Relaxed surfaces of Ba2Ge2BN (Ama2)

Miller indices refer to the conventional cell with roughly a = 5.0 Å, b = 54.8 Å, c = 4.3 Å. A slab's termination, or an adsorbate's site, needn't be the most stable one. Unless it was free, the lattice is the bulk crystal's, which may come from another functional.

A (010) slab (4 B, 8 Ba, 8 Ge and 4 N atoms), relaxed in r2SCAN+rVV10 with the first 11 atoms held:
24
Lattice="4.3116 0 0 0 5.0042 0 0 0 40.3036" pbc="T T F"
Ba 4.307 3.753 13.936
Ge 2.152 1.251 14.834
Ge 4.307 1.251 16.361
Ba 2.151 3.753 17.246
Ba 4.307 1.251 19.933
Ge 2.151 3.753 20.819
Ge 4.308 3.753 22.346
Ba 2.151 1.251 23.243
Ba 4.303 3.753 25.929
Ge 2.146 1.251 26.825
Ge 4.299 1.251 28.367
Ba 4.304 1.251 7.935
Ge 2.148 3.753 8.826
Ge 4.304 3.753 10.352
Ba 2.148 1.251 11.248
Ba 2.141 3.753 29.24
B 4.27 0.005 32.369
B 2.118 1.251 32.391
N 3.553 1.251 32.422
N 1.399 2.503 32.382
B 4.27 2.497 32.369
B 2.115 3.753 32.411
N 3.553 3.753 32.357
N 1.399 5.003 32.382

A (171) slab (16 B, 32 Ba, 32 Ge and 16 N atoms), relaxed in r2SCAN+rVV10 with the first 37 atoms held:
96
Lattice="6.6054 0 0 -3.3606 29.7716 0 0 0 27.6377" pbc="T T F"
Ba 2.907 25.968 11.312
Ba 1.505 22.249 11.528
Ge 1.067 1.54 11.769
B 3.379 18.826 11.899
Ge -1.8 23.09 11.881
Ba 4.369 2.358 12.109
N -1.812 18.686 12.139
Ba -0.398 28.446 12.346
Ge -0.829 7.693 12.56
B 1.026 18.479 12.637
Ge 2.904 29.275 12.691
Ba 2.474 8.522 12.904
N 2.44 18.31 12.865
Ba 1.067 4.839 13.141
Ge 3.886 13.883 13.358
B -1.331 18.13 13.379
Ge 4.369 5.657 13.481
N 0.084 18.059 13.647
Ba 0.586 14.726 13.706
Ba -0.826 11.003 13.932
Ge 3.396 23.886 13.983
B 2.921 17.852 14.145
Ge 2.477 11.831 14.276
Ba 0.093 24.714 14.328
N 4.336 17.81 14.426
Ba -1.31 20.994 14.544
Ge 4.858 0.286 14.785
B 0.565 17.572 14.915
Ge 1.991 21.836 14.897
Ba 1.555 1.104 15.125
N 1.98 17.432 15.155
Ba 3.393 27.192 15.362
Ge 2.962 6.439 15.576
B -1.788 17.225 15.653
Ge 0.089 28.02 15.707
Ba -0.34 7.268 15.919
N -0.374 17.055 15.881
Ba 4.97 13.951 7.899
Ge 2.536 26.134 8.134
Ba -0.728 26.999 8.089
Ba -2.074 23.192 8.286
Ge 1.612 14.345 8.526
N 3.315 20.989 8.78
B 2.002 21.3 8.827
Ge 1.213 24.132 8.83
Ge 3.895 2.651 8.931
Ba 0.655 3.515 8.893
Ba 2.437 29.595 9.229
B -0.448 20.801 9.258
N 0.971 20.463 9.406
Ge 2.477 0.693 9.687
Ge 2.022 8.735 9.702
Ba 5.393 9.574 9.663
B 3.841 20.078 9.729
N -1.346 19.841 9.94
Ba 3.912 5.974 10.028
Ge 0.19 15.03 10.442
B 1.474 19.533 10.407
Ge 0.596 6.823 10.492
N 2.898 19.385 10.657
Ba 2.032 12.062 10.836
Ba 3.44 15.99 10.798
Ge -0.336 25.01 10.861
B -0.877 19.17 11.112
Ge -1.321 13.042 11.213
N 0.544 19.049 11.404
Ba 4.849 3.496 15.998
Ge 1.158 12.707 16.296
B 2.449 16.851 16.418
Ge 1.58 4.375 16.472
Ba 4.342 13.675 16.504
N 3.873 16.804 16.673
Ge 0.53 22.706 16.93
Ba 3.036 10.014 17.102
B 0.079 16.418 17.122
N 1.494 16.443 17.396
Ge -0.199 10.979 17.451
Ba 3.82 23.545 17.451
Ba 2.321 19.742 17.586
Ge -0.844 20.817 17.747
Ge -1.321 28.805 17.78
B 4.303 16.045 17.921
N -0.873 15.72 17.95
Ba 1.965 29.602 18.25
Ge 0.126 5.095 18.481
Ge -2.699 26.824 18.525
B 1.976 15.656 18.59
Ba 0.507 25.974 18.561
B -0.25 14.697 18.849
N 3.372 15.435 18.761
Ba 3.491 5.875 18.947
Ge 5.308 3.115 19.181
Ge -1.082 12.495 19.217
Ba 1.955 2.276 19.303
N 0.996 14.98 19.381
Ba 2.238 12.995 19.946

A (131) slab (16 B, 32 Ba, 32 Ge and 16 N atoms), relaxed in r2SCAN+rVV10 with the first 36 atoms held:
96
Lattice="6.6054 0 0 -2.3839 27.9223 0 0 0 28.2997" pbc="T T F"
Ba -0.398 9.773 11.828
Ge 4.314 19.491 11.898
B 0.049 25.055 12.077
Ge 4.803 2.703 12.223
Ba 2.904 12.419 12.3
N 1.464 24.938 12.336
Ba 1.5 3.585 12.381
Ge -0.399 13.291 12.455
Ba 4.8 6.228 12.855
B 4.298 24.875 12.877
Ge 1.497 7.112 13.013
N -0.893 24.863 13.154
Ba 0.097 0 13.395
Ge 3.398 0.898 13.558
B 1.945 24.768 13.685
Ge 2.909 20.723 13.774
Ba -0.391 21.622 13.931
N 3.359 24.788 13.968
Ge 4.799 14.507 14.331
Ba 1.497 15.391 14.488
B -0.412 24.661 14.497
N 1.003 24.576 14.762
Ge 0.09 8.328 14.889
Ba 3.393 9.2 15.044
Ba 4.803 18.035 14.957
Ge 1.5 18.917 15.113
B 3.84 24.482 15.293
Ge 1.988 2.129 15.439
Ba 0.09 11.845 15.515
Ba 5.291 3.012 15.597
N -1.351 24.365 15.552
Ge 3.393 12.717 15.671
Ba 1.986 5.655 16.071
B 1.484 24.302 16.092
Ge 5.288 6.538 16.229
N 2.898 24.29 16.369
Ba 0.562 16.494 7.945
Ge 3.82 15.709 8.176
Ba 2.465 10.239 8.437
Ba 3.886 19.211 8.432
N 0.133 26.586 8.542
B -1.174 26.605 8.645
Ge 5.703 9.434 8.657
Ba 4.273 4.241 8.898
Ba -0.889 12.956 8.966
Ge 0.564 19.89 8.97
Ge 0.743 3.284 9.15
Ge 2.441 13.874 9.255
N 4.284 26.415 9.362
Ba 0.946 6.713 9.533
Ge 4.28 7.649 9.794
B 0.614 26.08 9.797
B 3.088 27.26 9.783
Ba 2.767 0.962 10.219
N 1.974 26.328 10.275
Ge 6.012 1.376 10.352
Ge -0.831 21.193 10.603
B -1.81 25.689 10.552
Ba 2.44 22.166 10.727
N -0.383 25.519 10.775
Ge 1.016 15.026 11.094
Ba 4.354 16.01 11.334
B 2.402 25.531 11.384
Ge 2.893 8.858 11.631
N 3.834 25.299 11.58
Ba 1.072 18.456 11.79
Ba 1.49 27.286 16.486
Ge 0.606 0.362 16.766
Ba 3.214 21.198 16.843
B -0.854 24.179 16.921
Ge -0.058 20.179 16.982
N 0.573 24.159 17.18
Ge 1.949 13.951 17.541
B 3.382 23.973 17.736
Ba 5.19 14.857 17.792
N -1.797 23.986 17.976
Ge 3.879 7.756 18.092
Ba 0.566 8.677 18.361
Ba 1.676 17.58 18.391
Ge 4.894 18.725 18.413
Ge 5.752 1.558 18.545
B 1.047 23.648 18.531
Ge 0.522 12.194 18.691
N 2.485 23.323 18.653
Ba 2.453 2.452 18.927
Ba 3.78 11.344 18.909
Ge 2.483 5.971 19.235
B -1.267 23.442 19.297
Ba 5.714 5.175 19.446
B 3.208 22.398 19.632
N 0.129 23.477 19.566
Ba -1.343 26.465 19.649
Ge 2.068 27.714 19.635
Ge 3.055 20.111 19.818
N 4.441 22.763 20.148
Ba -0.124 21.032 20.498

A (111) slab (16 B, 32 Ba, 32 Ge and 16 N atoms), relaxed in r2SCAN+rVV10 with the first 34 atoms held:
96
Lattice="6.6054 0 0 1.4072 27.5376 0 0 0 28.6352" pbc="T T F"
B 2.864 26.956 11.972
Ge 3.823 16.937 12.182
Ba 7.126 17.833 12.234
N 4.278 26.87 12.242
Ba 3.826 20.514 12.39
Ge 7.129 21.409 12.443
B 7.113 26.87 12.787
Ba 5.726 2.42 12.946
Ge 2.421 3.331 13.003
N 1.922 26.891 13.063
Ge 5.719 10.866 13.456
Ba 2.416 11.75 13.509
B 4.759 26.859 13.602
Ba 5.719 14.432 13.668
Ge 2.416 15.316 13.721
N 6.174 26.912 13.881
Ge 5.724 22.852 14.162
Ba 2.423 23.763 14.214
B 2.403 26.847 14.421
Ge 1.012 4.774 14.727
N 3.817 26.794 14.694
Ba 4.314 5.669 14.781
Ba 1.009 8.349 14.943
Ge 4.311 9.245 14.997
B 6.655 26.762 15.233
Ge 1.008 16.743 15.442
Ba 4.312 17.639 15.495
N 1.464 26.677 15.503
Ba 7.617 20.32 15.651
Ge 4.314 21.215 15.704
B 4.298 26.677 16.047
Ba 2.912 2.227 16.207
Ge 6.212 3.137 16.263
N 5.713 26.697 16.324
N 1.463 0.175 8.198
Ba 3.478 6.21 8.156
B 0.169 0.138 8.312
Ba 6.716 8.886 8.286
Ge 6.711 5.448 8.54
Ge 3.363 9.559 8.725
Ba 3.365 18.027 8.836
B 4.281 0.57 8.885
Ba 6.676 20.764 8.991
N 7.038 27.483 9.028
Ge 6.623 17.238 9.127
Ba 2.159 2.779 9.416
Ge 3.335 21.521 9.411
B 3.343 27.357 9.509
N 4.752 27.432 9.839
Ge 5.499 3.76 9.893
Ba 5.256 11.989 10.132
Ge 1.974 11.058 10.225
Ba 1.939 14.657 10.249
B 7.569 27.152 10.358
Ge 5.231 15.574 10.46
N 2.39 27.111 10.616
Ge 1.934 22.985 10.918
Ba 5.227 23.945 10.908
B 5.206 27.121 11.159
N 6.629 27.028 11.445
Ge 3.894 4.986 11.488
Ba 0.703 6.054 11.664
Ba 3.906 8.495 11.72
Ge 0.538 9.506 11.725
Ge 2.9 10.654 16.714
Ba 6.164 11.675 16.7
Ba 2.837 14.172 16.881
B 1.961 26.654 16.884
Ge 6.168 15.186 17.009
N 3.387 26.661 17.144
Ba 6.02 23.687 17.15
Ge 2.748 22.693 17.413
B 6.197 26.54 17.716
Ge 4.781 4.577 17.904
N 7.622 26.584 17.955
Ba 1.45 5.483 18.196
Ge 1.453 9.134 18.238
Ba 4.772 8.198 18.339
B 3.861 26.312 18.546
Ge 4.701 16.566 18.694
N 5.299 26.008 18.706
Ba 1.37 17.479 18.849
Ge 7.697 21.414 19.005
Ba 4.473 20.275 19.107
Ge 3.476 3.001 19.273
B 1.547 26.2 19.33
Ba 6.636 1.7 19.364
N 2.943 26.262 19.594
Ge 6.673 10.667 19.712
B 6.022 25.205 19.786
Ge 3.299 14.912 19.99
Ba 3.324 11.386 20.135
Ge 5.863 22.954 20.233
Ba 6.595 14.096 20.305
N 7.253 25.632 20.259
Ba 2.682 23.947 20.809

A (151) slab (16 B, 32 Ba, 32 Ge and 16 N atoms), relaxed in r2SCAN+rVV10 with the first 36 atoms held:
96
Lattice="6.6054 0 0 0.4305 28.6764 0 0 0 28.2927" pbc="T T F"
B 3.84 22.162 11.802
N 5.255 22.018 12.046
B 1.484 21.894 12.576
Ge 6.21 27.681 12.571
Ge 3.881 5.226 12.72
N 2.898 21.851 12.85
Ba 2.907 28.54 12.827
Ge 1.985 11.428 12.859
Ba 0.578 6.075 12.972
Ge 6.701 17.668 13.002
Ba 5.288 12.289 13.114
Ba 3.4 18.543 13.259
B 5.736 21.697 13.367
Ba 1.505 24.864 13.433
Ba 5.777 2.437 13.594
Ba 3.881 8.651 13.737
N 0.545 21.685 13.651
Ge 4.805 25.738 13.695
Ge 2.473 3.297 13.851
Ba 1.988 14.864 13.875
Ge 0.578 9.5 13.989
Ge 5.291 15.723 14.13
B 3.379 21.5 14.162
N 4.794 21.386 14.415
B 1.026 21.232 14.933
N 2.44 21.088 15.177
B 5.275 20.964 15.707
Ge 3.396 26.751 15.703
Ge 1.067 4.296 15.851
Ge 5.776 10.498 15.99
N 6.689 20.921 15.981
Ba 6.698 27.61 15.958
Ba 4.369 5.145 16.103
Ge 3.886 16.737 16.133
Ba 2.474 11.359 16.245
Ba 0.586 17.613 16.39
N 3.923 24.085 8.463
B 2.617 24.094 8.568
N 1.469 23.825 9.256
Ba 5.247 0.919 9.45
Ge 2.148 28.615 9.586
Ba 3.432 6.92 9.654
B 4.404 23.446 9.657
Ge 6.67 6.087 9.785
Ba 1.556 13.141 9.802
B 6.879 24.618 9.772
Ge 4.775 12.305 9.936
Ge 2.92 18.47 10.085
Ba 6.334 19.43 10.199
N 5.764 23.64 10.159
Ba 1.921 3.3 10.365
B 1.98 22.971 10.36
Ba 4.173 26.185 10.384
Ba 6.682 9.527 10.493
Ba 4.834 15.722 10.627
N 3.407 22.779 10.564
Ge 0.814 26.58 10.561
Ge 5.242 4.206 10.74
Ge 3.377 10.412 10.877
Ge 1.53 16.622 11.052
B 6.192 22.723 11.172
N 1.018 22.472 11.338
Ba 5.283 23.886 16.421
B 2.934 20.74 16.509
Ba 2.944 1.448 16.641
Ba 1.033 7.668 16.773
N 4.357 20.71 16.774
Ge 2.015 24.84 16.815
Ba 5.597 13.906 16.908
Ge 6.267 2.378 16.991
Ge 4.346 8.596 17.152
Ge 2.311 14.87 17.277
B 0.568 20.46 17.292
N 1.989 20.403 17.533
B 4.815 20.082 18.066
N 6.255 19.778 18.179
Ge 0.561 25.816 18.72
B 2.527 19.702 18.775
Ge 4.841 3.347 18.948
Ge 2.889 9.585 19.101
B 0.326 18.856 19.116
N 3.908 19.758 19.07
Ba 3.869 26.659 19.202
Ba 1.55 4.227 19.328
Ge 0.709 15.787 19.276
Ba 6.187 10.463 19.452
N 1.614 18.912 19.524
Ba 2.476 22.716 19.47
Ba 3.909 17.14 19.643
Ge 5.874 23.922 19.596
Ge 3.46 1.421 19.833
Ba 0.088 0.625 19.993
Ge 1.52 7.659 19.979
Ba 4.766 6.836 20.138
Ge 5.948 13.95 20.109
Ba 2.695 13.152 20.29

A (171) slab (16 B, 32 Ba, 32 Ge and 16 N atoms), relaxed in r2SCAN+rVV10 with the first 47 atoms held:
96
Lattice="6.6054 0 0 -3.3606 29.7716 0 0 0 31.1727" pbc="T T F"
Ge 3.334 7.029 12.64
N -0.49 25.835 12.814
Ba -0.456 16.048 12.852
Ba 4.742 12.365 13.089
Ge 0.956 21.409 13.307
B 2.345 25.656 13.328
Ge 1.439 13.182 13.43
N -2.846 25.585 13.596
Ba -2.344 22.252 13.655
Ge 3.826 1.64 13.932
Ba 2.849 18.529 13.881
B -0.009 25.378 14.094
Ge -0.453 19.357 14.225
Ba 0.523 2.468 14.277
N 1.406 25.336 14.375
Ba 2.366 28.52 14.493
Ge 1.927 7.812 14.734
Ge -0.94 29.362 14.845
B -2.365 25.098 14.864
Ba 5.23 8.629 15.074
N -0.951 24.958 15.104
Ba 3.823 4.946 15.31
Ge 0.032 13.965 15.524
B 1.887 24.751 15.602
Ge 0.52 5.775 15.656
N 3.301 24.581 15.83
Ba 3.335 14.794 15.868
Ba 1.928 11.11 16.105
Ge -1.858 20.154 16.323
B -0.47 24.402 16.344
Ge 5.23 11.928 16.446
N 0.945 24.331 16.612
Ba 1.447 20.998 16.671
Ge 1.012 0.386 16.948
Ba 0.035 17.274 16.897
B 3.782 24.123 17.11
Ge 3.338 18.102 17.241
Ba 4.314 1.214 17.293
N -1.409 24.082 17.391
Ba -0.449 27.266 17.509
Ge 5.719 6.557 17.75
B 1.426 23.843 17.88
Ge 2.852 28.107 17.861
Ba 2.416 7.375 18.09
N 2.84 23.704 18.12
Ba 1.009 3.692 18.326
Ge 3.823 12.71 18.54
Ge 2.967 4.065 8.229
Ba -0.354 4.932 8.152
Ba 4.829 1.12 8.636
Ge 1.554 2.157 8.965
Ba 2.922 7.487 9.176
Ge -0.431 8.025 9.811
B -1.718 26.846 10.654
N -0.374 27.209 10.775
Ge 0.047 2.922 10.945
N -2.41 25.729 11.227
B 3.072 26.618 11.155
Ba 3.406 3.799 11.406
Ba -1.38 29.68 11.448
Ge 4.78 8.973 11.706
B 0.377 26.496 11.778
Ge 5.257 0.918 11.894
Ba 1.458 9.914 11.897
N 1.886 26.34 12.052
Ba 0.076 6.096 12.334
B -1.872 25.648 12.539
Ge 2.803 15.174 12.74
Ge 4.323 4.564 18.646
B -0.959 23.394 18.613
N 0.47 23.261 18.798
Ba -0.866 9.777 19.009
Ba 0.573 13.494 18.959
B 3.293 22.853 19.208
Ge 2.209 18.789 19.397
Ge 2.478 10.659 19.461
N -1.912 22.808 19.511
Ba -0.973 19.249 19.648
Ba 4.116 15.846 19.758
N 2.321 21.957 19.786
B 0.88 22.239 19.82
Ge 1.029 16.657 20.389
B 2.967 20.802 20.367
B -1.433 21.823 20.543
Ge 2.953 5.42 20.576
N -0.042 21.561 20.627
N 4.172 20.854 21.04
Ba -0.379 5.974 21.21
Ge 1.086 11.332 21.531
Ba 4.436 12.123 22.022
Ge -0.28 9.291 22.143
Ba 2.966 8.495 22.229
Ge -0.545 17.34 22.306
Ba 3.044 18.714 22.618
Ge 4.621 15.443 22.939
Ba 1.304 14.666 23.149

A (131) slab (16 B, 32 Ba, 32 Ge and 16 N atoms), relaxed in r2SCAN+rVV10 with the first 39 atoms held:
96
Lattice="6.6054 0 0 -2.3839 27.9223 0 0 0 30.3708" pbc="T T F"
Ba 1.447 23.341 12.824
N -1.409 26.507 12.861
Ge 0.032 16.226 13.224
Ba 3.335 17.11 13.381
B 1.426 26.38 13.39
N 2.84 26.296 13.654
Ge 1.927 10.048 13.781
Ba 0.035 19.754 13.849
Ba 5.23 10.92 13.936
Ge 3.338 20.637 14.006
B -0.928 26.201 14.186
Ge 3.826 3.849 14.331
Ba 1.928 13.565 14.408
N 0.487 26.085 14.444
Ba 0.523 4.731 14.489
Ge 5.23 14.437 14.563
Ba 3.823 7.374 14.963
B 3.321 26.021 14.985
Ge 0.52 8.258 15.121
N -1.869 26.009 15.262
Ba 5.726 1.147 15.503
Ge 2.421 2.044 15.666
B 0.968 25.914 15.793
Ge 1.933 21.869 15.882
Ba -1.368 22.768 16.039
N 2.382 25.934 16.076
Ge 3.823 15.653 16.44
Ba 0.521 16.537 16.596
B -1.388 25.807 16.606
N 0.026 25.723 16.87
Ge 5.719 9.475 16.997
Ba 3.826 19.181 17.065
Ba 2.416 10.346 17.152
Ge 0.523 20.064 17.222
B 2.864 25.628 17.401
Ge 1.012 3.276 17.547
Ba -0.887 12.992 17.624
N 4.278 25.512 17.66
Ge 2.416 13.864 17.779
Ba -0.395 6.051 7.969
Ge 2.872 5.339 8.281
Ba 2.903 8.75 8.403
Ge -0.435 9.369 8.926
Ba 4.865 2.377 8.98
B 2.037 27.364 9.003
N 3.384 27.745 9.07
Ge 1.584 3.524 9.341
B 0.284 27.178 9.479
N 1.378 26.283 9.684
Ba -0.418 17.716 10.031
B 4.152 27.126 10.105
Ge 2.838 16.896 10.223
N -0.934 27.049 10.373
Ba 2.903 20.421 10.518
Ge 4.78 10.643 10.601
Ba 1.466 11.582 10.628
Ba 4.759 14.199 11.03
Ge -0.428 21.131 11.017
B 1.926 26.33 10.996
Ge 0.049 4.51 11.17
N 3.335 26.514 11.22
Ba 3.451 5.491 11.434
Ge 1.445 15.089 11.35
B -0.499 26.585 11.711
Ba 0.101 7.919 11.766
Ge 3.347 8.914 11.898
N 0.932 26.434 12.047
Ba 1.916 1.744 12.179
Ge 5.239 2.669 12.45
B 3.79 26.45 12.56
Ge -1.828 22.372 12.707
Ba 4.262 4.185 17.849
B 0.496 25.131 18.115
Ba 0.995 6.786 18.33
Ge 4.316 7.737 18.339
N 1.892 25.256 18.434
Ba 2.765 0.435 18.61
Ge 6.204 1.582 18.666
N -0.482 24.421 18.891
B -1.924 24.736 18.875
Ge -0.415 21.147 19.308
Ba 2.896 21.791 19.274
Ge 1.056 14.997 19.644
B 0.167 23.404 19.705
B 2.372 24.5 19.665
N 3.762 24.281 19.82
Ge 2.931 9.021 20.029
Ba 4.393 15.887 19.991
N 1.381 23.636 20.337
Ba -0.408 9.721 20.505
Ba 1.229 18.338 20.573
Ge 4.699 19.32 20.552
Ge -0.347 13.198 20.78
Ba 2.908 12.388 20.987
Ge 3.37 20.349 22.264
Ba 0.236 21.918 22.319

A (151) slab (16 B, 32 Ba, 32 Ge and 16 N atoms), relaxed in r2SCAN+rVV10 with the first 37 atoms held:
96
Lattice="6.6054 0 0 0.4305 28.6764 0 0 0 27.799" pbc="T T F"
Ba 0.47 24.124 11.719
B 2.806 27.278 11.827
Ba 4.749 1.769 11.893
Ba 2.847 8.018 12.054
N 4.22 27.266 12.11
Ge 1.444 2.643 12.155
Ba 0.951 14.232 12.197
Ge 6.149 8.878 12.311
Ba 5.663 20.445 12.335
Ge 4.253 15.081 12.449
Ge 2.361 21.304 12.59
B 0.449 27.081 12.622
N 1.864 26.967 12.875
B 4.701 26.813 13.393
N 6.116 26.669 13.637
Ge 6.64 3.655 14.162
B 2.345 26.545 14.167
Ge 4.742 9.877 14.311
Ba 3.337 4.515 14.418
Ge 2.846 16.079 14.45
N 3.759 26.502 14.441
Ba 1.439 10.726 14.563
Ge 0.956 22.318 14.593
Ba 6.149 16.94 14.705
Ba 4.261 23.194 14.85
Ba 1.935 0.839 15.024
B 6.597 26.348 14.958
Ba 6.638 7.088 15.185
N 1.406 26.336 15.242
Ge 5.235 1.713 15.286
Ba 4.742 13.302 15.328
Ge 3.334 7.948 15.442
Ba 2.849 19.515 15.466
Ge 1.439 14.151 15.58
Ge 6.152 20.374 15.721
B 4.24 26.151 15.753
N 5.655 26.037 16.006
Ba 2.454 6.292 8.033
Ba 0.526 12.532 8.148
N 2.439 27.392 8.098
Ge 5.737 5.48 8.241
Ba 3.443 24.811 8.19
B 1.049 27.649 8.159
Ge 3.755 11.711 8.326
Ba 5.267 18.669 8.253
Ge 1.877 17.826 8.421
Ge 6.662 23.786 8.484
B 5.916 27.718 8.665
Ba 0.969 2.545 8.807
Ba 5.681 8.933 8.835
Ba 3.783 15.091 8.973
Ba 1.966 21.152 9.13
Ge 4.325 3.641 9.159
Ge 2.383 9.798 9.212
N 7.024 28.492 9.186
B 3.176 27.633 9.304
Ge 0.484 15.955 9.353
Ge 5.255 22.056 9.523
N 4.685 27.568 9.566
B 0.948 27.994 10.423
N 2.352 27.706 10.553
Ge 2.826 4.593 11.045
B 5.132 27.438 10.973
Ge 0.952 10.786 11.156
Ge 5.667 16.979 11.291
Ba 6.19 5.521 11.437
Ge 3.768 23.177 11.384
N 6.557 27.512 11.354
Ba 4.27 11.708 11.532
Ba 2.381 17.896 11.64
B 1.887 25.685 16.47
N 3.312 25.547 16.674
B 6.136 25.143 17.084
Ge 3.802 2.757 17.227
Ge 1.945 8.946 17.424
N 0.932 25.107 17.362
Ge 6.698 15.125 17.561
Ba 0.488 3.628 17.674
Ba 5.25 9.823 17.808
Ge 4.993 21.145 17.759
N 5.194 24.294 17.752
B 3.756 24.619 17.762
Ba 3.423 15.957 17.944
Ba 6.031 28.469 17.975
Ge 2.451 0.914 18.194
B 1.43 24.096 18.347
Ge 0.551 7.045 18.362
B 5.83 23.09 18.362
Ba 3.769 6.219 18.486
Ge 5.308 13.208 18.499
Ba 1.91 12.385 18.632
Ge 3.671 19.239 18.648
N 2.835 24.026 18.617
Ba 6.844 18.454 18.682
N 0.512 23.113 18.875
Ba 2.572 22.007 20.016

A (111) slab (16 B, 32 Ba, 32 Ge and 16 N atoms), relaxed in r2SCAN+rVV10 with the first 36 atoms held:
96
Lattice="6.6054 0 0 1.4072 27.5376 0 0 0 29.6186" pbc="T T F"
B 3.321 27.064 12.481
Ba 1.935 2.614 12.64
Ge 5.235 3.525 12.697
N 4.736 27.085 12.758
Ge 1.927 11.059 13.151
Ba 5.23 11.944 13.203
B 7.573 27.053 13.297
Ba 1.928 14.626 13.363
Ge 5.23 15.51 13.415
N 2.382 27.105 13.575
Ge 1.933 23.045 13.857
Ba 5.238 23.956 13.908
B 5.217 27.041 14.116
Ge 3.826 4.967 14.421
N 6.632 26.988 14.388
Ba 0.523 5.862 14.475
Ba 3.823 8.543 14.637
Ge 0.52 9.439 14.691
B 2.864 26.956 14.927
Ge 3.823 16.937 15.137
Ba 7.126 17.833 15.189
N 4.278 26.87 15.197
Ba 3.826 20.514 15.345
Ge 7.129 21.409 15.398
B 7.113 26.87 15.742
Ba 5.726 2.42 15.901
Ge 2.421 3.331 15.958
N 1.922 26.891 16.018
Ge 5.719 10.866 16.411
Ba 2.416 11.75 16.464
Ba 5.719 14.432 16.623
B 4.759 26.859 16.557
Ge 2.416 15.316 16.676
N 6.174 26.912 16.836
Ge 5.724 22.852 17.117
Ba 2.423 23.763 17.169
Ba 6.235 6.205 7.875
Ba 2.915 8.949 8.005
Ge 2.931 5.45 8.238
Ge 6.173 9.652 8.429
Ba 6.202 18.079 8.518
Ba 2.9 20.776 8.7
Ge 2.865 17.338 8.865
Ge 6.14 21.417 9.204
Ba 4.813 2.721 9.426
Ge 1.55 3.848 9.547
N 7.224 26.605 9.577
B 5.833 26.839 9.6
Ba 1.468 12.113 9.799
Ge 4.788 11.174 9.906
Ba 4.771 14.779 9.992
B 4.072 26.989 10.108
Ge 1.478 15.695 10.187
Ba 1.404 24.025 10.379
N 3.786 0.274 10.499
Ge 4.806 22.963 10.657
B 7.969 26.995 10.744
N 2.865 26.978 11.041
Ge 6.648 5.154 11.191
Ba 3.427 6.177 11.324
Ba 6.691 8.648 11.441
Ge 3.339 9.662 11.432
B 5.726 27.466 11.778
Ge 6.648 17.064 11.858
Ba 3.4 18.075 11.965
N 7.128 27.208 11.964
Ba 6.735 20.512 12.207
Ge 3.337 21.556 12.198
B 2.381 26.762 17.394
Ge 0.974 4.762 17.612
N 3.806 26.751 17.645
Ba 4.259 5.688 17.886
Ba 0.992 8.354 18.044
Ge 4.312 9.295 17.951
B 6.639 26.524 18.181
Ge 1.008 16.701 18.389
N 1.455 26.393 18.414
Ge 4.397 21.208 18.496
Ba 4.303 17.602 18.592
Ba 7.62 20.302 18.704
B 4.285 26.117 18.896
Ba 2.758 2.011 19.012
Ge 6.226 3.186 18.976
N 5.687 26.172 19.182
Ge 2.922 10.773 19.478
Ge 6.225 15.045 19.737
N 3.343 25.392 19.696
B 1.905 25.696 19.671
Ba 6.186 11.537 19.859
Ba 2.882 14.24 20.016
Ge 3.182 22.287 20.308
B 6.183 25.361 20.345
B 3.993 24.297 20.485
N 7.587 25.269 20.621
N 5.26 24.498 21.018
Ba 7.142 23.166 21.938

A (011) slab (12 B, 24 Ba, 24 Ge and 12 N atoms), relaxed in r2SCAN+rVV10 with the first 29 atoms held:
72
Lattice="5.0042 0 0 0 27.5735 0 0 0 29.1376" pbc="T T F"
Ba 1.251 17.836 12.18
N 0 26.954 12.198
N 2.502 26.954 12.198
Ge 1.251 21.408 12.456
Ba 3.753 23.855 12.641
B 1.251 26.861 12.908
B 3.753 26.935 12.914
Ba 1.251 2.372 13.118
Ge 3.753 4.819 13.317
Ba 3.753 8.389 13.601
Ge 1.251 10.806 13.791
Ba 1.251 14.368 14.071
Ge 3.753 16.773 14.26
N 3.753 26.717 14.34
N 1.251 26.854 14.351
Ba 3.753 20.345 14.535
Ge 1.251 22.777 14.722
B 0 26.73 15.058
B 2.502 26.73 15.058
Ge 3.753 3.113 15.343
Ba 1.251 5.544 15.537
Ge 1.251 9.116 15.822
Ba 3.753 11.521 16.01
Ge 3.753 15.082 16.289
Ba 1.251 17.499 16.478
N 0 26.617 16.497
N 2.502 26.617 16.497
Ge 1.251 21.07 16.754
Ba 3.753 23.518 16.939
Ba 1.251 3.508 7.807
N 0.012 1.439 8.409
N 2.491 1.439 8.409
B 1.251 0.955 8.917
B 3.753 1.024 8.906
Ba 3.753 9.071 9.027
Ge 3.753 5.624 9.414
Ba 1.251 14.845 9.475
Ge 1.251 11.297 9.67
Ba 3.753 20.592 9.875
N 3.753 0.101 10.138
Ge 3.753 17.085 10.087
N 1.251 0.113 10.17
Ge 1.251 22.74 10.472
B 2.509 27.404 10.769
B 4.997 27.404 10.769
Ge 3.753 3.791 10.969
Ba 1.251 6.212 11.351
Ge 1.251 9.611 11.508
Ba 3.753 12.041 11.729
Ge 3.753 15.47 11.985
B 1.251 26.35 17.221
B 3.753 26.494 17.215
Ge 3.753 4.562 17.503
Ba 1.251 1.955 17.564
Ba 3.753 7.979 17.928
Ge 1.251 10.424 18.096
Ba 1.251 13.912 18.402
N 3.753 25.927 18.531
Ge 3.753 16.37 18.574
N 1.251 25.835 18.567
Ba 3.753 19.872 18.921
Ge 1.251 22.318 18.988
B 2.537 25.385 19.175
B 4.969 25.385 19.175
Ge 3.753 3.242 19.524
Ge 1.251 8.818 20
Ba 1.251 5.336 20.206
Ge 3.753 14.728 20.473
Ba 3.753 11.06 20.58
Ge 1.251 20.857 20.918
Ba 1.251 16.951 21.04
Ba 3.753 23.324 21.203
